Relaxed structures from a DFT study of an adlayer of atomic C on Si/Ti-terminated C54-TiSi2(131) (axes a < b < c)

They can include metastable forms and reference structures, such as a clean host or a free molecule. Learned potentials proposed many of the starting structures, and made any amorphous part.

A slab (12 C, 48 Si and 24 Ti atoms), relaxed in rev-vdW-DF2 with the first 36 atoms held:
84
Lattice="11.2998 0 0 -0.3276 9.7828 0 0 0 22.5" pbc="T T F"
Ti 2.534 0.134 6.02
Si -0.004 1.211 6
Si 8.731 2.317 6.04
Ti 6.192 3.394 6.02
Si 3.653 4.472 6
Si 1.088 5.578 6.04
Ti 9.849 6.655 6.02
Si 7.311 7.733 6
Si 4.746 8.839 6.04
Si 6.667 0.95 6.576
Si 4.103 2.057 6.615
Ti 1.564 3.134 6.596
Si 10.325 4.211 6.576
Si 7.76 5.317 6.615
Ti 5.221 6.395 6.596
Si 2.682 7.472 6.576
Si 0.117 8.578 6.615
Ti 8.879 9.656 6.596
Si 4.083 0.167 8.302
Si 1.518 1.274 8.342
Ti 10.279 2.351 8.322
Si 7.74 3.428 8.302
Si 5.175 4.535 8.342
Ti 2.636 5.612 8.322
Si 0.098 6.689 8.302
Si 8.832 7.796 8.342
Ti 6.294 8.873 8.322
Si 8.189 1.013 8.918
Ti 5.651 2.09 8.898
Si 3.112 3.168 8.878
Si 0.547 4.274 8.918
Ti 9.308 5.351 8.898
Si 6.769 6.428 8.878
Si 4.204 7.535 8.918
Ti 1.666 8.612 8.898
Si 10.427 9.69 8.878
Si 5.601 0.189 10.556
Si 0.516 2.421 10.635
Si 9.2 3.483 10.577
Si 4.201 5.654 10.599
Si 7.833 8.917 10.641
Ti 3.056 1.324 10.65
Ti 6.668 4.576 10.711
Si 1.558 6.798 10.742
Ti 10.367 7.858 10.694
Ti 9.76 1.049 11.117
Si 8.26 6.523 11.099
Si 0.978 0.008 11.16
Si 7.224 2.057 11.198
Si 4.632 3.199 11.156
Ti 2.111 4.38 11.211
Si 3.195 8.615 11.174
Si 10.824 5.361 11.318
Ti 5.725 7.572 11.257
Si 4.492 1.379 12.844
Ti 10.236 3.223 12.938
Si 8.031 4.814 12.927
Ti 3.316 6.697 12.949
Si 1.85 2.67 13.01
Ti 7.786 0.105 13.128
Si 10.148 9.104 13.122
C 9.757 1.136 13.191
Si 7.294 7.221 13.285
Ti 2.429 0.035 13.415
C 2.609 4.597 13.373
Si 5.613 5.311 13.363
Ti 9.803 6.623 13.548
C 5.432 7.19 13.539
C 5.819 0.493 13.817
Ti 6.513 2.664 13.789
C 8.571 8.302 13.943
C 8.511 3.462 14.039
C 3.135 1.817 14.133
Si 0.897 4.835 14.118
C 0.506 3.025 14.293
Si 4.637 8.694 14.277
Si 3.754 3.516 14.41
C 0.24 9.517 14.41
C 2.888 8.182 14.477
C 5.403 4.072 14.691
C 0.24 6.403 14.66
Si 11.11 1.399 14.823
Si 8.829 1.818 14.798
Si 1.123 7.937 14.916

A slab (13 C, 48 Si and 24 Ti atoms), relaxed in rev-vdW-DF2 with the first 36 atoms held:
85
Lattice="11.2998 0 0 -0.3276 9.7828 0 0 0 22.5" pbc="T T F"
Ti 2.534 0.134 6.02
Si -0.004 1.211 6
Si 8.731 2.317 6.04
Ti 6.192 3.394 6.02
Si 3.653 4.472 6
Si 1.088 5.578 6.04
Ti 9.849 6.655 6.02
Si 7.311 7.733 6
Si 4.746 8.839 6.04
Si 6.667 0.95 6.576
Si 4.103 2.057 6.615
Ti 1.564 3.134 6.596
Si 10.325 4.211 6.576
Si 7.76 5.317 6.615
Ti 5.221 6.395 6.596
Si 2.682 7.472 6.576
Si 0.117 8.578 6.615
Ti 8.879 9.656 6.596
Si 4.083 0.167 8.302
Si 1.518 1.274 8.342
Ti 10.279 2.351 8.322
Si 7.74 3.428 8.302
Si 5.175 4.535 8.342
Ti 2.636 5.612 8.322
Si 0.098 6.689 8.302
Si 8.832 7.796 8.342
Ti 6.294 8.873 8.322
Si 8.189 1.013 8.918
Ti 5.651 2.09 8.898
Si 3.112 3.168 8.878
Si 0.547 4.274 8.918
Ti 9.308 5.351 8.898
Si 6.769 6.428 8.878
Si 4.204 7.535 8.918
Ti 1.666 8.612 8.898
Si 10.427 9.69 8.878
Si 9.24 3.451 10.55
Si 5.486 0.209 10.613
Si 0.533 2.398 10.557
Ti 6.716 4.518 10.575
Si 4.246 5.681 10.576
Ti 3.013 1.343 10.661
Si 1.541 6.782 10.744
Ti 10.329 7.855 10.675
Si 7.836 8.94 10.664
Si 8.198 6.495 11.074
Si 3.118 8.592 11.146
Ti 9.766 1.036 11.163
Si 7.261 2.072 11.205
Si 4.653 3.218 11.156
Ti 2.119 4.364 11.244
Si 0.648 9.737 11.18
Si 10.831 5.418 11.348
Ti 5.681 7.705 11.46
Si 4.568 1.405 12.754
Ti 10.552 3.257 12.789
Si 7.885 4.778 12.839
Ti 3.33 6.588 12.933
C 5.348 9.679 12.851
Si 2.016 2.599 13.006
C 9.871 1.249 13.24
Si 10.104 9.128 13.216
Ti 7.783 0.222 13.326
Si 7.362 7.229 13.282
Ti 2.531 -0.001 13.419
C 2.732 4.556 13.42
C 5.448 6.979 13.598
Ti 6.425 2.873 13.709
Ti 9.819 6.239 13.781
C 9.15 4.136 14.034
C 8.727 8.137 14.001
Si 5.91 5.337 14.138
C 3.291 1.745 14.181
Si 1.008 4.758 14.165
Si 4.68 8.536 14.229
C 0.673 2.941 14.287
C 2.885 8.07 14.372
C 0.286 9.469 14.375
Si 3.794 3.47 14.556
C 7.437 1.539 14.708
Si 11.141 1.378 14.816
Si 9.022 2.371 14.807
C 0.298 6.301 14.75
Si 1.137 7.874 14.83
C 5.383 3.978 15.107

A slab (13 C, 48 Si and 24 Ti atoms), relaxed in rev-vdW-DF2 with the first 36 atoms held:
85
Lattice="11.2998 0 0 -0.3276 9.7828 0 0 0 22.5" pbc="T T F"
Ti 2.534 0.134 6.02
Si -0.004 1.211 6
Si 8.731 2.317 6.04
Ti 6.192 3.394 6.02
Si 3.653 4.472 6
Si 1.088 5.578 6.04
Ti 9.849 6.655 6.02
Si 7.311 7.733 6
Si 4.746 8.839 6.04
Si 6.667 0.95 6.576
Si 4.103 2.057 6.615
Ti 1.564 3.134 6.596
Si 10.325 4.211 6.576
Si 7.76 5.317 6.615
Ti 5.221 6.395 6.596
Si 2.682 7.472 6.576
Si 0.117 8.578 6.615
Ti 8.879 9.656 6.596
Si 4.083 0.167 8.302
Si 1.518 1.274 8.342
Ti 10.279 2.351 8.322
Si 7.74 3.428 8.302
Si 5.175 4.535 8.342
Ti 2.636 5.612 8.322
Si 0.098 6.689 8.302
Si 8.832 7.796 8.342
Ti 6.294 8.873 8.322
Si 8.189 1.013 8.918
Ti 5.651 2.09 8.898
Si 3.112 3.168 8.878
Si 0.547 4.274 8.918
Ti 9.308 5.351 8.898
Si 6.769 6.428 8.878
Si 4.204 7.535 8.918
Ti 1.666 8.612 8.898
Si 10.427 9.69 8.878
Si 5.452 0.146 10.545
Si 9.245 3.463 10.547
Si 4.204 5.641 10.542
Si 0.528 2.393 10.622
Ti 6.75 4.573 10.556
Si 7.849 8.986 10.619
Si 1.563 6.739 10.701
Ti 10.402 7.867 10.703
Ti 3.057 1.399 10.756
Si 8.224 6.636 11.027
Si 7.222 2.063 11.128
Si 3.086 8.633 11.131
Ti 9.709 1.085 11.156
Si 10.818 5.355 11.209
Si 4.769 3.271 11.329
Ti 2.151 4.288 11.288
Ti 5.671 7.622 11.323
Si 0.911 0.084 11.438
Si 8.29 4.787 12.539
C 5.444 9.433 12.562
Si 4.865 1.287 12.754
Ti 10.489 3.343 12.869
Ti 3.126 6.746 12.916
Si 0.65 7.695 13.031
Si 9.828 9.17 13.034
Ti 7.597 0.16 13.312
C 9.686 1.304 13.303
Si 7.255 6.938 13.311
Si 2.649 2.692 13.415
C 2.996 4.599 13.392
C 5.408 6.649 13.397
Ti 6.715 3.225 13.551
Ti 9.719 6.527 13.585
C 0.319 9.555 13.645
Ti 2.369 9.683 13.598
Si 4.779 4.954 13.934
C 8.452 8.231 13.894
C 8.808 3.797 13.983
Si 4.897 8.335 14.04
C 0.884 2.919 14.122
Si 1.278 4.733 14.114
C 0.356 6.246 14.148
C 3.834 1.528 14.319
C 3.122 8.103 14.395
Si 11.21 1.355 14.607
C 6.987 1.52 14.75
Si 8.767 2.129 14.831
C 5.596 3.927 15.079
Si 5.311 2.169 15.388

A slab (13 C, 48 Si and 24 Ti atoms), relaxed in rev-vdW-DF2 with the first 36 atoms held:
85
Lattice="11.2998 0 0 -0.3276 9.7828 0 0 0 22.5" pbc="T T F"
Ti 2.534 0.134 6.02
Si -0.004 1.211 6
Si 8.731 2.317 6.04
Ti 6.192 3.394 6.02
Si 3.653 4.472 6
Si 1.088 5.578 6.04
Ti 9.849 6.655 6.02
Si 7.311 7.733 6
Si 4.746 8.839 6.04
Si 6.667 0.95 6.576
Si 4.103 2.057 6.615
Ti 1.564 3.134 6.596
Si 10.325 4.211 6.576
Si 7.76 5.317 6.615
Ti 5.221 6.395 6.596
Si 2.682 7.472 6.576
Si 0.117 8.578 6.615
Ti 8.879 9.656 6.596
Si 4.083 0.167 8.302
Si 1.518 1.274 8.342
Ti 10.279 2.351 8.322
Si 7.74 3.428 8.302
Si 5.175 4.535 8.342
Ti 2.636 5.612 8.322
Si 0.098 6.689 8.302
Si 8.832 7.796 8.342
Ti 6.294 8.873 8.322
Si 8.189 1.013 8.918
Ti 5.651 2.09 8.898
Si 3.112 3.168 8.878
Si 0.547 4.274 8.918
Ti 9.308 5.351 8.898
Si 6.769 6.428 8.878
Si 4.204 7.535 8.918
Ti 1.666 8.612 8.898
Si 10.427 9.69 8.878
Si 4.266 5.641 10.516
Si 0.502 2.443 10.579
Si 9.24 3.498 10.55
Ti 6.703 4.535 10.605
Si 5.513 0.268 10.699
Ti 2.976 1.346 10.669
Si 1.614 6.753 10.732
Ti 10.39 7.839 10.693
Si 7.869 8.939 10.67
Ti 9.728 1.096 11.137
Si 8.251 6.491 11.083
Si 3.2 8.614 11.075
Si 7.297 2.103 11.198
Si 4.633 3.201 11.173
Ti 2.136 4.361 11.182
Si 0.626 9.774 11.178
Si 10.843 5.359 11.286
Ti 5.734 7.653 11.321
C 0.29 8.71 12.746
Si 4.338 1.42 12.794
Ti 3.468 6.575 12.797
C 5.763 0.23 12.885
Ti 10.493 3.242 12.857
Si 7.849 4.822 12.867
Si 1.95 2.701 13.012
Si 9.884 9.206 13.093
C 9.947 1.276 13.228
Si 7.372 7.319 13.234
Ti 7.797 0.388 13.428
C 2.682 4.585 13.379
C 5.494 7.117 13.55
Ti 2.249 0.188 13.562
Ti 6.279 2.848 13.661
Si 1.28 7.44 13.668
Ti 9.819 6.309 13.781
C 8.676 8.238 14.042
Si 4.64 8.674 13.987
C 9.158 4.324 14.088
Si 5.938 5.456 14.117
C 2.885 8.268 14.064
Si 1.021 4.787 14.216
C 3.2 1.847 14.299
C 0.601 3.038 14.298
Si 3.762 3.573 14.525
C 0.289 6.327 14.682
C 7.44 1.723 14.766
Si 10.945 1.571 14.946
Si 8.897 2.723 15.024
C 5.357 4.09 15.041

A slab (13 C, 48 Si and 24 Ti atoms), relaxed in rev-vdW-DF2 with the first 36 atoms held:
85
Lattice="11.2998 0 0 -0.3276 9.7828 0 0 0 22.5" pbc="T T F"
Ti 2.534 0.134 6.02
Si -0.004 1.211 6
Si 8.731 2.317 6.04
Ti 6.192 3.394 6.02
Si 3.653 4.472 6
Si 1.088 5.578 6.04
Ti 9.849 6.655 6.02
Si 7.311 7.733 6
Si 4.746 8.839 6.04
Si 6.667 0.95 6.576
Si 4.103 2.057 6.615
Ti 1.564 3.134 6.596
Si 10.325 4.211 6.576
Si 7.76 5.317 6.615
Ti 5.221 6.395 6.596
Si 2.682 7.472 6.576
Si 0.117 8.578 6.615
Ti 8.879 9.656 6.596
Si 4.083 0.167 8.302
Si 1.518 1.274 8.342
Ti 10.279 2.351 8.322
Si 7.74 3.428 8.302
Si 5.175 4.535 8.342
Ti 2.636 5.612 8.322
Si 0.098 6.689 8.302
Si 8.832 7.796 8.342
Ti 6.294 8.873 8.322
Si 8.189 1.013 8.918
Ti 5.651 2.09 8.898
Si 3.112 3.168 8.878
Si 0.547 4.274 8.918
Ti 9.308 5.351 8.898
Si 6.769 6.428 8.878
Si 4.204 7.535 8.918
Ti 1.666 8.612 8.898
Si 10.427 9.69 8.878
Si 9.24 3.451 10.549
Si 5.486 0.21 10.614
Si 0.533 2.398 10.557
Ti 6.716 4.518 10.575
Si 4.247 5.681 10.576
Ti 3.013 1.343 10.661
Si 1.541 6.782 10.744
Ti 10.329 7.854 10.675
Si 7.837 8.939 10.664
Si 8.199 6.494 11.075
Si 3.119 8.592 11.146
Ti 9.767 1.036 11.163
Si 7.262 2.072 11.205
Si 4.654 3.218 11.156
Ti 2.119 4.364 11.244
Si 0.648 9.737 11.18
Si 10.832 5.417 11.347
Ti 5.681 7.706 11.461
Si 4.565 1.406 12.754
Ti 10.552 3.258 12.789
Si 7.885 4.776 12.839
Ti 3.33 6.587 12.933
C 5.349 9.682 12.852
Si 2.014 2.6 13.006
C 9.872 1.249 13.24
Si 10.104 9.127 13.216
Ti 7.785 0.222 13.328
Si 7.362 7.229 13.282
Ti 2.529 0 13.419
C 2.731 4.555 13.42
C 5.448 6.978 13.599
Ti 6.424 2.871 13.709
Ti 9.818 6.239 13.781
C 9.151 4.138 14.034
C 8.725 8.138 14.002
Si 5.91 5.336 14.137
C 3.289 1.744 14.182
Si 1.008 4.758 14.165
Si 4.679 8.536 14.226
C 0.672 2.941 14.288
C 2.884 8.07 14.372
C 0.285 9.469 14.375
Si 3.792 3.469 14.557
C 7.438 1.539 14.71
Si 11.141 1.378 14.816
Si 9.023 2.372 14.808
C 0.297 6.301 14.75
Si 1.137 7.874 14.83
C 5.381 3.977 15.106

A slab (13 C, 48 Si and 24 Ti atoms), relaxed in rev-vdW-DF2 with the first 36 atoms held:
85
Lattice="11.2998 0 0 -0.3276 9.7828 0 0 0 22.5" pbc="T T F"
Ti 2.534 0.134 6.02
Si -0.004 1.211 6
Si 8.731 2.317 6.04
Ti 6.192 3.394 6.02
Si 3.653 4.472 6
Si 1.088 5.578 6.04
Ti 9.849 6.655 6.02
Si 7.311 7.733 6
Si 4.746 8.839 6.04
Si 6.667 0.95 6.576
Si 4.103 2.057 6.615
Ti 1.564 3.134 6.596
Si 10.325 4.211 6.576
Si 7.76 5.317 6.615
Ti 5.221 6.395 6.596
Si 2.682 7.472 6.576
Si 0.117 8.578 6.615
Ti 8.879 9.656 6.596
Si 4.083 0.167 8.302
Si 1.518 1.274 8.342
Ti 10.279 2.351 8.322
Si 7.74 3.428 8.302
Si 5.175 4.535 8.342
Ti 2.636 5.612 8.322
Si 0.098 6.689 8.302
Si 8.832 7.796 8.342
Ti 6.294 8.873 8.322
Si 8.189 1.013 8.918
Ti 5.651 2.09 8.898
Si 3.112 3.168 8.878
Si 0.547 4.274 8.918
Ti 9.308 5.351 8.898
Si 6.769 6.428 8.878
Si 4.204 7.535 8.918
Ti 1.666 8.612 8.898
Si 10.427 9.69 8.878
Si 5.523 0.16 10.52
Si 0.554 2.369 10.557
Si 9.243 3.461 10.576
Ti 6.711 4.515 10.575
Si 4.246 5.667 10.565
Ti 3.004 1.357 10.672
Si 1.545 6.784 10.717
Ti 10.324 7.844 10.675
Si 7.856 8.904 10.656
Si 8.199 6.453 11.145
Ti 9.757 1.037 11.155
Si 7.242 2.087 11.234
Si 4.671 3.201 11.169
Ti 2.123 4.364 11.229
Si 3.111 8.608 11.154
Si 0.674 9.697 11.244
Si 10.829 5.398 11.325
Ti 5.686 7.682 11.461
Si 4.555 1.186 12.573
Ti 10.664 3.231 12.773
C 5.43 9.584 12.78
Si 7.782 4.64 12.947
Ti 3.312 6.631 12.895
C 9.87 1.271 13.227
C 2.663 4.748 13.232
Si 10.074 9.12 13.217
Ti 7.785 0.235 13.305
Si 2.525 2.866 13.311
Si 7.333 7.169 13.323
Ti 2.472 0.162 13.544
C 5.428 6.927 13.627
Ti 9.821 6.223 13.748
Ti 5.976 2.761 13.891
C 9.245 4.14 13.968
C 8.69 8.136 13.985
Si 1.052 4.798 14.141
C 3.893 1.842 14.223
Si 4.701 8.537 14.205
C 0.886 2.909 14.261
Si 5.861 5.309 14.306
C 2.866 8.193 14.307
C 0.249 9.486 14.382
C 7.38 1.611 14.644
Si 9.003 2.386 14.709
C 0.292 6.323 14.731
Si 11.175 1.435 14.811
Si 1.132 7.895 14.786
C 5.393 4.04 15.367
Si 4.019 2.939 15.795

A slab (14 C, 48 Si and 24 Ti atoms), relaxed in rev-vdW-DF2 with the first 36 atoms held:
86
Lattice="11.2998 0 0 -0.3276 9.7828 0 0 0 22.5" pbc="T T F"
Ti 2.534 0.134 6.02
Si -0.004 1.211 6
Si 8.731 2.317 6.04
Ti 6.192 3.394 6.02
Si 3.653 4.472 6
Si 1.088 5.578 6.04
Ti 9.849 6.655 6.02
Si 7.311 7.733 6
Si 4.746 8.839 6.04
Si 6.667 0.95 6.576
Si 4.103 2.057 6.615
Ti 1.564 3.134 6.596
Si 10.325 4.211 6.576
Si 7.76 5.317 6.615
Ti 5.221 6.395 6.596
Si 2.682 7.472 6.576
Si 0.117 8.578 6.615
Ti 8.879 9.656 6.596
Si 4.083 0.167 8.302
Si 1.518 1.274 8.342
Ti 10.279 2.351 8.322
Si 7.74 3.428 8.302
Si 5.175 4.535 8.342
Ti 2.636 5.612 8.322
Si 0.098 6.689 8.302
Si 8.832 7.796 8.342
Ti 6.294 8.873 8.322
Si 8.189 1.013 8.918
Ti 5.651 2.09 8.898
Si 3.112 3.168 8.878
Si 0.547 4.274 8.918
Ti 9.308 5.351 8.898
Si 6.769 6.428 8.878
Si 4.204 7.535 8.918
Ti 1.666 8.612 8.898
Si 10.427 9.69 8.878
Si 4.189 5.635 10.514
Si 5.469 0.155 10.559
Si 0.525 2.436 10.602
Si 9.191 3.493 10.565
Si 7.907 8.914 10.566
Ti 3.063 1.349 10.693
Ti 6.722 4.611 10.657
Si 1.546 6.74 10.719
Ti 10.394 7.862 10.729
Ti 9.76 1.089 11.09
Si 3.126 8.57 11.136
Si 0.999 0.024 11.156
Si 7.249 2.112 11.163
Si 4.73 3.197 11.214
Si 10.805 5.328 11.204
Si 8.284 6.548 11.177
Ti 2.161 4.314 11.256
Ti 5.715 7.614 11.287
C 5.458 9.469 12.499
Si 4.824 1.302 12.774
Ti 10.409 3.328 12.88
Si 8.059 4.86 12.939
Si 2.133 2.462 13.044
C 5.274 6.54 12.981
Ti 3.183 6.58 12.982
Si 10.074 9.233 12.964
C 9.842 1.279 13.121
Ti 7.727 0.221 13.154
Si 0.665 7.613 13.176
C 2.786 4.407 13.416
Ti 2.396 9.593 13.632
Ti 6.67 2.902 13.814
Ti 9.531 6.652 13.787
Si 5.076 8.219 13.844
C 8.727 3.519 13.958
C 8.722 8.541 13.959
C 0.386 9.433 13.957
C 3.515 1.654 14.156
C 0.69 2.818 14.22
Si 1.143 4.604 14.248
Si 6.045 5.439 14.218
C 0.186 6.099 14.185
C 3.335 8.04 14.37
Si 3.965 3.404 14.469
C 7.74 6.036 14.55
C 7.259 1.242 14.726
Si 11.185 1.222 14.665
Si 8.939 1.907 14.802
Si 7.366 7.814 14.823
C 5.489 3.991 15.057

A slab (14 C, 48 Si and 24 Ti atoms), relaxed in rev-vdW-DF2 with the first 36 atoms held:
86
Lattice="11.2998 0 0 -0.3276 9.7828 0 0 0 22.5" pbc="T T F"
Ti 2.534 0.134 6.02
Si -0.004 1.211 6
Si 8.731 2.317 6.04
Ti 6.192 3.394 6.02
Si 3.653 4.472 6
Si 1.088 5.578 6.04
Ti 9.849 6.655 6.02
Si 7.311 7.733 6
Si 4.746 8.839 6.04
Si 6.667 0.95 6.576
Si 4.103 2.057 6.615
Ti 1.564 3.134 6.596
Si 10.325 4.211 6.576
Si 7.76 5.317 6.615
Ti 5.221 6.395 6.596
Si 2.682 7.472 6.576
Si 0.117 8.578 6.615
Ti 8.879 9.656 6.596
Si 4.083 0.167 8.302
Si 1.518 1.274 8.342
Ti 10.279 2.351 8.322
Si 7.74 3.428 8.302
Si 5.175 4.535 8.342
Ti 2.636 5.612 8.322
Si 0.098 6.689 8.302
Si 8.832 7.796 8.342
Ti 6.294 8.873 8.322
Si 8.189 1.013 8.918
Ti 5.651 2.09 8.898
Si 3.112 3.168 8.878
Si 0.547 4.274 8.918
Ti 9.308 5.351 8.898
Si 6.769 6.428 8.878
Si 4.204 7.535 8.918
Ti 1.666 8.612 8.898
Si 10.427 9.69 8.878
Si 5.445 0.19 10.58
Si 0.504 2.419 10.603
Si 9.17 3.512 10.577
Si 1.548 6.704 10.647
Si 7.94 8.918 10.579
Ti 3.062 1.34 10.687
Si 4.227 5.62 10.714
Ti 10.421 7.846 10.702
Ti 6.692 4.657 10.764
Ti 9.737 1.097 11.106
Si 3.101 8.58 11.092
Si 0.989 0.021 11.163
Si 7.223 2.118 11.167
Si 4.713 3.181 11.197
Ti 2.141 4.268 11.211
Si 10.801 5.323 11.22
Si 8.331 6.548 11.152
Ti 5.743 7.672 11.191
C 5.011 6.274 12.494
C 5.464 9.355 12.578
Si 4.949 1.267 12.863
Ti 10.349 3.299 12.891
Ti 2.956 6.528 12.927
Si 2.117 2.416 13.021
Si 10.029 9.225 12.974
Si 8.063 5.033 13.104
Si 0.708 7.763 13.087
Ti 7.707 0.172 13.2
C 9.777 1.279 13.158
C 2.8 4.293 13.328
Ti 9.863 6.594 13.51
Ti 2.382 9.622 13.565
Ti 6.729 3.014 13.789
Si 4.952 8.019 13.785
C 8.657 8.375 13.783
C 0.372 9.516 13.92
C 3.535 1.615 14.134
C 8.784 3.684 14.121
Si 1.173 4.59 14.13
Si 5.743 5.54 14.066
C 0.497 6.212 14.082
C 0.669 2.827 14.186
C 3.2 7.973 14.232
Si 3.97 3.362 14.419
C 7.236 1.31 14.701
Si 11.153 1.255 14.688
Si 7.82 7.144 14.75
Si 8.911 1.982 14.842
C 6.061 7.114 14.904
C 5.462 4.026 14.963

A slab (14 C, 48 Si and 24 Ti atoms), relaxed in rev-vdW-DF2 with the first 36 atoms held:
86
Lattice="11.2998 0 0 -0.3276 9.7828 0 0 0 22.5" pbc="T T F"
Ti 2.534 0.134 6.02
Si -0.004 1.211 6
Si 8.731 2.317 6.04
Ti 6.192 3.394 6.02
Si 3.653 4.472 6
Si 1.088 5.578 6.04
Ti 9.849 6.655 6.02
Si 7.311 7.733 6
Si 4.746 8.839 6.04
Si 6.667 0.95 6.576
Si 4.103 2.057 6.615
Ti 1.564 3.134 6.596
Si 10.325 4.211 6.576
Si 7.76 5.317 6.615
Ti 5.221 6.395 6.596
Si 2.682 7.472 6.576
Si 0.117 8.578 6.615
Ti 8.879 9.656 6.596
Si 4.083 0.167 8.302
Si 1.518 1.274 8.342
Ti 10.279 2.351 8.322
Si 7.74 3.428 8.302
Si 5.175 4.535 8.342
Ti 2.636 5.612 8.322
Si 0.098 6.689 8.302
Si 8.832 7.796 8.342
Ti 6.294 8.873 8.322
Si 8.189 1.013 8.918
Ti 5.651 2.09 8.898
Si 3.112 3.168 8.878
Si 0.547 4.274 8.918
Ti 9.308 5.351 8.898
Si 6.769 6.428 8.878
Si 4.204 7.535 8.918
Ti 1.666 8.612 8.898
Si 10.427 9.69 8.878
Si 5.532 0.118 10.523
Si 0.563 2.364 10.514
Si 4.169 5.657 10.513
Si 9.217 3.488 10.569
Si 7.917 8.878 10.637
Ti 3.058 1.346 10.659
Ti 6.718 4.612 10.694
Si 1.55 6.793 10.74
Ti 10.398 7.854 10.704
Ti 9.707 1.083 11.135
Si 4.713 3.214 11.112
Si 3.137 8.614 11.13
Si 7.231 2.133 11.195
Ti 2.13 4.342 11.239
Si 10.841 5.335 11.166
Si 8.305 6.496 11.301
Si 0.958 0.081 11.363
Ti 5.68 7.581 11.381
C 5.595 9.531 12.455
Si 4.768 1.219 12.568
Ti 10.758 3.2 12.706
Ti 3.117 6.699 13.009
Si 0.708 7.679 12.995
Si 9.917 9.21 13.018
Si 2.585 2.671 13.056
C 5.169 6.674 13.086
Si 7.778 4.945 13.243
C 2.937 4.576 13.251
C 9.848 1.37 13.379
Ti 6.099 2.994 13.44
C 0.458 9.534 13.423
Ti 2.79 0.074 13.7
Ti 7.63 0.177 13.714
Ti 9.883 6.294 13.71
C 9.43 4.232 13.792
Si 4.992 8.406 13.92
Si 1.213 4.708 13.965
C 4.062 2.063 14.127
C 0.991 2.865 14.088
C 8.966 8.184 14.092
Si 8.711 2.625 14.183
C 0.537 6.337 14.223
Si 5.691 5.387 14.296
C 3.208 8.258 14.336
Si 0.136 1.26 14.526
C 7.173 1.946 14.663
Si 3.947 3.829 14.889
C 7.348 5.84 14.865
Si 7.555 7.596 14.964
C 6.316 8.833 15.056

A slab (48 Si and 24 Ti atoms), relaxed in rev-vdW-DF2 with the first 36 atoms held:
72
Lattice="11.2998 0 0 -0.3276 9.7828 0 0 0 22.5" pbc="T T F"
Ti 2.534 0.134 6.02
Si -0.004 1.211 6
Si 8.731 2.317 6.04
Ti 6.192 3.394 6.02
Si 3.653 4.472 6
Si 1.088 5.578 6.04
Ti 9.849 6.655 6.02
Si 7.311 7.733 6
Si 4.746 8.839 6.04
Si 6.667 0.95 6.576
Si 4.103 2.057 6.615
Ti 1.564 3.134 6.596
Si 10.325 4.211 6.576
Si 7.76 5.317 6.615
Ti 5.221 6.395 6.596
Si 2.682 7.472 6.576
Si 0.117 8.578 6.615
Ti 8.879 9.656 6.596
Si 4.083 0.167 8.302
Si 1.518 1.274 8.342
Ti 10.279 2.351 8.322
Si 7.74 3.428 8.302
Si 5.175 4.535 8.342
Ti 2.636 5.612 8.322
Si 0.098 6.689 8.302
Si 8.832 7.796 8.342
Ti 6.294 8.873 8.322
Si 8.189 1.013 8.918
Ti 5.651 2.09 8.898
Si 3.112 3.168 8.878
Si 0.547 4.274 8.918
Ti 9.308 5.351 8.898
Si 6.769 6.428 8.878
Si 4.204 7.535 8.918
Ti 1.666 8.612 8.898
Si 10.427 9.69 8.878
Si 0.514 2.392 10.626
Si 4.172 5.653 10.627
Si 7.83 8.914 10.627
Si 5.603 0.259 10.681
Ti 3.045 1.329 10.683
Si 9.26 3.52 10.682
Ti 6.701 4.59 10.684
Si 1.618 6.781 10.681
Ti 10.36 7.85 10.683
Ti 9.731 1.043 11.208
Si 7.229 2.147 11.182
Ti 2.089 4.303 11.205
Si 10.887 5.407 11.182
Ti 5.746 7.565 11.207
Si 3.245 8.669 11.182
Si 0.95 0.003 11.284
Si 4.608 3.263 11.28
Si 8.265 6.524 11.281
Ti 7.133 0.283 12.893
Si 4.683 1.287 12.905
Ti 10.789 3.545 12.894
Si 8.34 4.548 12.908
Ti 3.146 6.806 12.894
Si 0.698 7.807 12.903
Si 1.974 2.472 12.966
Si 5.632 5.734 12.969
Si 9.292 8.992 12.968
Ti 2.555 0.005 13.447
Ti 6.211 3.267 13.447
Ti 9.871 6.527 13.447
Si -0.035 1.052 13.489
Si 8.743 2.111 13.519
Si 3.619 4.311 13.484
Si 1.105 5.368 13.519
Si 7.278 7.573 13.486
Si 4.76 8.633 13.518
